Relaxed structures from a DFT study of cyclo[CH2CH2CHCHCH] adsorbed on Co/Si-terminated CoSi(100)

They can include metastable forms and reference structures, such as a clean host or a free molecule. Learned potentials proposed many of the starting structures, and made any amorphous part.

A slab (C5Co48H7Si48), relaxed in rev-vdW-DF2 with the first 48 atoms held:
108
Lattice="12.4992 0 0 -3.1248 9.3744 0 0 0 25" pbc="T T F"
Co 0 2.219 6
Co 6.25 2.219 6
Co 3.125 5.344 6
Co 9.374 5.344 6
Co 0 8.469 6
Co 6.25 8.469 6
Si 0.983 0 6.055
Si 7.232 0 6.055
Si 4.107 3.125 6.055
Si 10.357 3.125 6.055
Si 0.983 6.25 6.055
Si 7.232 6.25 6.055
Si 4.687 0.58 6.874
Si 10.937 0.58 6.874
Co 2.468 1.562 6.929
Co 8.718 1.562 6.929
Si 1.562 3.704 6.874
Si 7.812 3.704 6.874
Co -0.657 4.687 6.929
Co 5.593 4.687 6.929
Si -1.562 6.829 6.874
Si 4.687 6.829 6.874
Co 2.468 7.812 6.929
Co 8.718 7.812 6.929
Co 4.687 2.468 8.21
Co 10.937 2.468 8.21
Co 1.562 5.593 8.21
Co 7.812 5.593 8.21
Co -1.562 8.718 8.21
Co 4.687 8.718 8.21
Si 0.58 1.562 8.264
Si 6.829 1.562 8.264
Si 3.704 4.687 8.264
Si 9.954 4.687 8.264
Si 0.58 7.812 8.264
Si 6.829 7.812 8.264
Co 5.344 0 9.139
Co 11.594 0 9.139
Si 3.125 0.983 9.084
Si 9.374 0.983 9.084
Co 2.219 3.125 9.139
Co 8.469 3.125 9.139
Si 0 4.107 9.084
Si 6.25 4.107 9.084
Co -0.906 6.25 9.139
Co 5.344 6.25 9.139
Si 3.125 7.232 9.084
Si 9.374 7.232 9.084
Co 0.012 2.212 10.423
Co 6.26 2.216 10.426
Co 3.135 5.341 10.423
Co 9.386 5.353 10.426
Co 0.019 8.467 10.423
Co 6.268 8.479 10.421
Si 0.984 0.005 10.489
Si 7.235 0.003 10.496
Si 4.106 3.123 10.494
Si 10.355 3.11 10.492
Si 0.987 6.247 10.493
Si 7.234 6.26 10.493
Si 4.694 0.572 11.306
Co 2.482 1.534 11.311
Co 8.726 1.536 11.336
Si 1.568 3.688 11.299
Si 7.81 3.713 11.287
Co -0.642 4.649 11.301
Co 5.603 4.669 11.301
Si -1.538 6.814 11.294
Si 4.692 6.825 11.296
Co 2.49 7.789 11.309
Co 8.733 7.806 11.341
Si 10.957 0.549 11.358
Co 10.949 2.444 12.596
Co 4.73 2.494 12.611
Co 1.609 5.605 12.61
Co 7.86 5.64 12.609
Co -1.498 8.725 12.59
Co 4.748 8.736 12.606
Si 6.856 1.552 12.843
Si 9.998 4.66 12.843
Si 0.624 7.793 12.845
Si 6.858 7.825 12.836
Si 0.588 1.511 12.872
Si 3.734 4.671 12.854
Co 2.205 3.066 13.398
Co 8.435 3.133 13.36
Si 0.086 4.031 13.446
Co -0.882 6.177 13.391
Co 5.337 6.209 13.396
Co 2.216 9.325 13.413
Si 3.218 0.948 13.472
Si 6.337 4.093 13.451
Si 9.521 7.14 13.454
Si 3.226 7.201 13.465
Si 9.404 0.985 13.611
Co 8.556 9.206 13.573
C 7.576 9 15.436
C 9.595 0.66 15.506
C 11.952 0.238 15.633
H -0.215 2.416 15.573
H 7.374 7.94 15.607
H 9.945 2.834 15.801
H -2.781 9.044 15.904
H 8.662 0.3 15.963
C 11.774 1.645 16.173
C 10.238 1.865 16.24
H -0.271 1.7 17.177
H 9.901 1.871 17.289

A slab (C5Co48H7Si48), relaxed in rev-vdW-DF2 with the first 48 atoms held:
108
Lattice="12.4992 0 0 -3.1248 9.3744 0 0 0 25" pbc="T T F"
Co 0 2.219 6
Co 6.25 2.219 6
Co 3.125 5.344 6
Co 9.374 5.344 6
Co 0 8.469 6
Co 6.25 8.469 6
Si 0.983 0 6.055
Si 7.232 0 6.055
Si 4.107 3.125 6.055
Si 10.357 3.125 6.055
Si 0.983 6.25 6.055
Si 7.232 6.25 6.055
Si 4.687 0.58 6.874
Si 10.937 0.58 6.874
Co 2.468 1.562 6.929
Co 8.718 1.562 6.929
Si 1.562 3.704 6.874
Si 7.812 3.704 6.874
Co -0.657 4.687 6.929
Co 5.593 4.687 6.929
Si -1.562 6.829 6.874
Si 4.687 6.829 6.874
Co 2.468 7.812 6.929
Co 8.718 7.812 6.929
Co 4.687 2.468 8.21
Co 10.937 2.468 8.21
Co 1.562 5.593 8.21
Co 7.812 5.593 8.21
Co -1.562 8.718 8.21
Co 4.687 8.718 8.21
Si 0.58 1.562 8.264
Si 6.829 1.562 8.264
Si 3.704 4.687 8.264
Si 9.954 4.687 8.264
Si 0.58 7.812 8.264
Si 6.829 7.812 8.264
Co 5.344 0 9.139
Co 11.594 0 9.139
Si 3.125 0.983 9.084
Si 9.374 0.983 9.084
Co 2.219 3.125 9.139
Co 8.469 3.125 9.139
Si 0 4.107 9.084
Si 6.25 4.107 9.084
Co -0.906 6.25 9.139
Co 5.344 6.25 9.139
Si 3.125 7.232 9.084
Si 9.374 7.232 9.084
Co 0.017 2.22 10.424
Co 6.261 2.214 10.419
Co 3.139 5.339 10.422
Co 9.382 5.34 10.424
Co 0.014 8.491 10.431
Co 6.266 8.467 10.422
Si 0.986 0.013 10.501
Si 4.1 3.116 10.505
Si 10.358 3.121 10.491
Si 7.231 6.246 10.494
Si 0.985 6.251 10.479
Si 4.112 9.372 10.491
Si 4.707 0.559 11.305
Si 10.946 0.573 11.301
Co 8.738 1.535 11.312
Si 1.582 3.702 11.321
Si 7.816 3.69 11.302
Co 5.605 4.648 11.312
Co -0.652 4.675 11.292
Si -1.563 6.824 11.298
Si 4.703 6.809 11.299
Co 2.492 7.773 11.303
Co 8.731 7.787 11.306
Co 2.477 1.553 11.405
Co 4.712 2.444 12.608
Co 10.99 2.498 12.615
Co 1.6 5.632 12.589
Co 7.855 5.607 12.61
Co -1.516 8.72 12.598
Co 4.755 8.728 12.599
Si 0.612 1.546 12.831
Si 6.857 1.547 12.846
Si 9.979 4.676 12.839
Si 0.607 7.808 12.84
Si 3.725 4.644 12.874
Si 6.872 7.79 12.853
Co 8.463 3.07 13.407
Si 0.062 4.107 13.423
Co -0.919 6.207 13.414
Co 5.347 6.183 13.397
Co 2.288 9.277 13.37
Co 8.467 9.33 13.402
Si 9.482 0.946 13.471
Co 2.176 3.107 13.539
Si 6.335 4.051 13.463
Si 3.249 7.159 13.454
Si 9.465 7.203 13.469
Si 3.269 0.864 13.617
C 1.84 2.179 15.412
C 2.849 1.062 15.5
H 0.771 1.997 15.549
C 2.466 3.424 15.617
H 4.651 3.728 15.617
H 5.024 1.372 15.842
H 2.471 0.125 15.934
H 1.904 4.325 15.871
C 3.857 3.224 16.193
C 4.05 1.683 16.259
H 3.891 3.668 17.203
H 4.026 1.343 17.307

A slab (C5Co48H7Si48), relaxed in rev-vdW-DF2 with the first 48 atoms held:
108
Lattice="12.4992 0 0 -3.1248 9.3744 0 0 0 25" pbc="T T F"
Co 0 2.219 6
Co 6.25 2.219 6
Co 3.125 5.344 6
Co 9.374 5.344 6
Co 0 8.469 6
Co 6.25 8.469 6
Si 0.983 0 6.055
Si 7.232 0 6.055
Si 4.107 3.125 6.055
Si 10.357 3.125 6.055
Si 0.983 6.25 6.055
Si 7.232 6.25 6.055
Si 4.687 0.58 6.874
Si 10.937 0.58 6.874
Co 2.468 1.562 6.929
Co 8.718 1.562 6.929
Si 1.562 3.704 6.874
Si 7.812 3.704 6.874
Co -0.657 4.687 6.929
Co 5.593 4.687 6.929
Si -1.562 6.829 6.874
Si 4.687 6.829 6.874
Co 2.468 7.812 6.929
Co 8.718 7.812 6.929
Co 4.687 2.468 8.21
Co 10.937 2.468 8.21
Co 1.562 5.593 8.21
Co 7.812 5.593 8.21
Co -1.562 8.718 8.21
Co 4.687 8.718 8.21
Si 0.58 1.562 8.264
Si 6.829 1.562 8.264
Si 3.704 4.687 8.264
Si 9.954 4.687 8.264
Si 0.58 7.812 8.264
Si 6.829 7.812 8.264
Co 5.344 0 9.139
Co 11.594 0 9.139
Si 3.125 0.983 9.084
Si 9.374 0.983 9.084
Co 2.219 3.125 9.139
Co 8.469 3.125 9.139
Si 0 4.107 9.084
Si 6.25 4.107 9.084
Co -0.906 6.25 9.139
Co 5.344 6.25 9.139
Si 3.125 7.232 9.084
Si 9.374 7.232 9.084
Co 0.012 2.213 10.419
Co 6.26 2.218 10.427
Co 3.134 5.34 10.426
Co 9.387 5.349 10.428
Co 0.019 8.467 10.422
Co 6.263 8.474 10.425
Si 0.985 0.001 10.485
Si 7.234 0.004 10.494
Si 4.106 3.123 10.495
Si 10.355 3.112 10.495
Si 0.984 6.245 10.495
Si 7.235 6.255 10.492
Si 4.695 0.572 11.307
Si 10.949 0.553 11.335
Co 2.485 1.532 11.309
Co 8.726 1.533 11.335
Si 1.564 3.688 11.303
Si 7.816 3.711 11.292
Co -0.642 4.651 11.307
Co 5.606 4.668 11.306
Si -1.542 6.815 11.295
Si 4.691 6.822 11.298
Co 2.485 7.788 11.31
Co 8.734 7.808 11.331
Co 10.956 2.434 12.595
Co 4.727 2.495 12.615
Co 1.602 5.605 12.614
Co 7.859 5.647 12.614
Co -1.497 8.731 12.591
Co 4.734 8.738 12.604
Si 0.593 1.512 12.828
Si 6.853 1.551 12.838
Si 3.727 4.669 12.849
Si 0.618 7.794 12.849
Si 6.846 7.83 12.805
Si 9.998 4.657 12.851
Co 2.197 3.062 13.406
Co 8.445 3.117 13.364
Co -0.9 6.191 13.396
Co 5.337 6.206 13.401
Co 2.216 9.324 13.414
Si 3.22 0.944 13.472
Si 0.076 4.039 13.463
Si 6.344 4.089 13.453
Si 3.22 7.196 13.464
Si 9.5 7.17 13.454
Si 9.415 0.964 13.628
Co 8.512 9.247 13.564
C 11.189 0.649 15.436
C 9.677 0.785 15.54
H 7.07 6.971 15.519
H 11.846 1.507 15.588
C 8.457 8.686 15.641
H 5.187 8.425 15.706
H 9.47 8.446 15.972
H 9.353 1.685 16.083
C 7.282 7.857 16.143
C 6.079 8.842 16.198
H 7.522 7.469 17.148
H 5.802 9.044 17.244

A slab (C5Co48H7Si48), relaxed in rev-vdW-DF2 with the first 48 atoms held:
108
Lattice="12.4992 0 0 -3.1248 9.3744 0 0 0 25" pbc="T T F"
Co 0 2.219 6
Co 6.25 2.219 6
Co 3.125 5.344 6
Co 9.374 5.344 6
Co 0 8.469 6
Co 6.25 8.469 6
Si 0.983 0 6.055
Si 7.232 0 6.055
Si 4.107 3.125 6.055
Si 10.357 3.125 6.055
Si 0.983 6.25 6.055
Si 7.232 6.25 6.055
Si 4.687 0.58 6.874
Si 10.937 0.58 6.874
Co 2.468 1.562 6.929
Co 8.718 1.562 6.929
Si 1.562 3.704 6.874
Si 7.812 3.704 6.874
Co -0.657 4.687 6.929
Co 5.593 4.687 6.929
Si -1.562 6.829 6.874
Si 4.687 6.829 6.874
Co 2.468 7.812 6.929
Co 8.718 7.812 6.929
Co 4.687 2.468 8.21
Co 10.937 2.468 8.21
Co 1.562 5.593 8.21
Co 7.812 5.593 8.21
Co -1.562 8.718 8.21
Co 4.687 8.718 8.21
Si 0.58 1.562 8.264
Si 6.829 1.562 8.264
Si 3.704 4.687 8.264
Si 9.954 4.687 8.264
Si 0.58 7.812 8.264
Si 6.829 7.812 8.264
Co 5.344 0 9.139
Co 11.594 0 9.139
Si 3.125 0.983 9.084
Si 9.374 0.983 9.084
Co 2.219 3.125 9.139
Co 8.469 3.125 9.139
Si 0 4.107 9.084
Si 6.25 4.107 9.084
Co -0.906 6.25 9.139
Co 5.344 6.25 9.139
Si 3.125 7.232 9.084
Si 9.374 7.232 9.084
Co 0.009 2.216 10.426
Co 6.261 2.208 10.429
Co 9.387 5.341 10.422
Co 3.144 5.36 10.435
Co 0.012 8.465 10.427
Co 6.264 8.463 10.42
Si 7.234 0.005 10.491
Si 4.11 3.128 10.487
Si 10.356 3.126 10.493
Si 7.237 6.248 10.494
Si 0.987 6.258 10.499
Si -2.146 9.371 10.488
Si 4.701 0.574 11.311
Si 10.94 0.569 11.302
Co 2.475 1.545 11.289
Co 8.735 1.534 11.306
Si 1.564 3.7 11.302
Si 7.817 3.691 11.3
Co -0.64 4.664 11.311
Co 5.611 4.652 11.31
Si -1.559 6.816 11.302
Si 4.718 6.818 11.29
Co 8.74 7.786 11.316
Co 2.463 7.836 11.389
Co 4.713 2.445 12.601
Co 10.976 2.492 12.609
Co 1.614 5.608 12.609
Co 7.859 5.607 12.607
Co -1.518 8.745 12.614
Co 4.727 8.724 12.592
Si 0.594 1.561 12.836
Si 0.591 7.8 12.807
Si 6.859 7.798 12.849
Si 6.853 1.514 12.862
Si 3.749 4.648 12.866
Si 9.986 4.673 12.857
Si 3.144 0.96 13.421
Co 2.205 3.078 13.418
Co 8.454 3.067 13.398
Co -0.911 6.208 13.406
Co 5.36 6.185 13.389
Co 8.46 9.325 13.405
Si 9.469 0.946 13.463
Si 0.089 4.082 13.48
Si 6.347 4.052 13.467
Si 3.261 7.122 13.456
Si 9.471 7.194 13.48
Co 2.276 9.265 13.699
C 2.499 7.928 15.471
C 5.682 0.847 15.576
H 7.878 0.811 15.633
H 5.337 1.879 15.649
H 2.018 6.954 15.629
C 1.656 9.114 15.556
H 4.694 7.783 15.737
H 0.587 9.103 15.776
C 7.001 0.424 16.18
C 3.809 8.252 16.196
H 7.08 0.83 17.205
H 3.735 7.872 17.229

A slab (C5Co48H7Si48), relaxed in rev-vdW-DF2 with the first 48 atoms held:
108
Lattice="12.4992 0 0 -3.1248 9.3744 0 0 0 25" pbc="T T F"
Co 0 2.219 6
Co 6.25 2.219 6
Co 3.125 5.344 6
Co 9.374 5.344 6
Co 0 8.469 6
Co 6.25 8.469 6
Si 0.983 0 6.055
Si 7.232 0 6.055
Si 4.107 3.125 6.055
Si 10.357 3.125 6.055
Si 0.983 6.25 6.055
Si 7.232 6.25 6.055
Si 4.687 0.58 6.874
Si 10.937 0.58 6.874
Co 2.468 1.562 6.929
Co 8.718 1.562 6.929
Si 1.562 3.704 6.874
Si 7.812 3.704 6.874
Co -0.657 4.687 6.929
Co 5.593 4.687 6.929
Si -1.562 6.829 6.874
Si 4.687 6.829 6.874
Co 2.468 7.812 6.929
Co 8.718 7.812 6.929
Co 4.687 2.468 8.21
Co 10.937 2.468 8.21
Co 1.562 5.593 8.21
Co 7.812 5.593 8.21
Co -1.562 8.718 8.21
Co 4.687 8.718 8.21
Si 0.58 1.562 8.264
Si 6.829 1.562 8.264
Si 3.704 4.687 8.264
Si 9.954 4.687 8.264
Si 0.58 7.812 8.264
Si 6.829 7.812 8.264
Co 5.344 0 9.139
Co 11.594 0 9.139
Si 3.125 0.983 9.084
Si 9.374 0.983 9.084
Co 2.219 3.125 9.139
Co 8.469 3.125 9.139
Si 0 4.107 9.084
Si 6.25 4.107 9.084
Co -0.906 6.25 9.139
Co 5.344 6.25 9.139
Si 3.125 7.232 9.084
Si 9.374 7.232 9.084
Co 0.015 2.214 10.419
Co 6.259 2.212 10.428
Co 3.135 5.341 10.428
Co 9.387 5.333 10.425
Co 0.012 8.466 10.426
Co 6.267 8.486 10.436
Si 7.237 0.007 10.503
Si 4.103 3.122 10.491
Si 10.36 3.129 10.486
Si 0.982 6.25 10.495
Si 7.235 6.255 10.483
Si -2.138 9.373 10.494
Si 4.69 0.567 11.305
Si 10.963 0.573 11.287
Co 2.489 1.536 11.317
Si 1.564 3.694 11.304
Si 7.819 3.701 11.302
Co -0.639 4.66 11.308
Co 5.604 4.668 11.288
Si -1.558 6.816 11.302
Si 4.69 6.827 11.3
Co 2.485 7.788 11.313
Co 8.737 7.779 11.306
Co 8.707 1.591 11.389
Co 4.733 2.498 12.619
Co 10.972 2.481 12.591
Co 1.598 5.615 12.613
Co 7.846 5.575 12.593
Co -1.52 8.732 12.609
Co 4.738 8.735 12.624
Si 6.836 1.536 12.815
Si 9.974 4.644 12.829
Si 3.719 4.684 12.843
Si 0.607 1.553 12.85
Si 0.604 7.792 12.853
Si 6.878 7.77 12.866
Co 2.209 3.075 13.407
Si 6.283 4.08 13.424
Co -0.931 6.19 13.407
Co 5.337 6.196 13.407
Co 2.204 9.325 13.414
Co 8.479 9.318 13.38
Si 3.218 0.946 13.483
Si 9.502 0.878 13.454
Si 0.087 4.069 13.477
Si 3.215 7.198 13.48
Si 9.463 7.181 13.471
Co 8.47 3.037 13.697
C 9.071 1.925 15.523
C 9.019 3.374 15.542
H 7.389 0.505 15.647
C 7.628 3.713 15.575
H 10.033 1.451 15.749
H 5.878 2.368 15.714
H 9.862 4.05 15.691
H 7.323 4.752 15.725
C 7.809 1.374 16.177
C 6.838 2.58 16.212
H 8.055 1.037 17.2
H 6.599 2.863 17.253
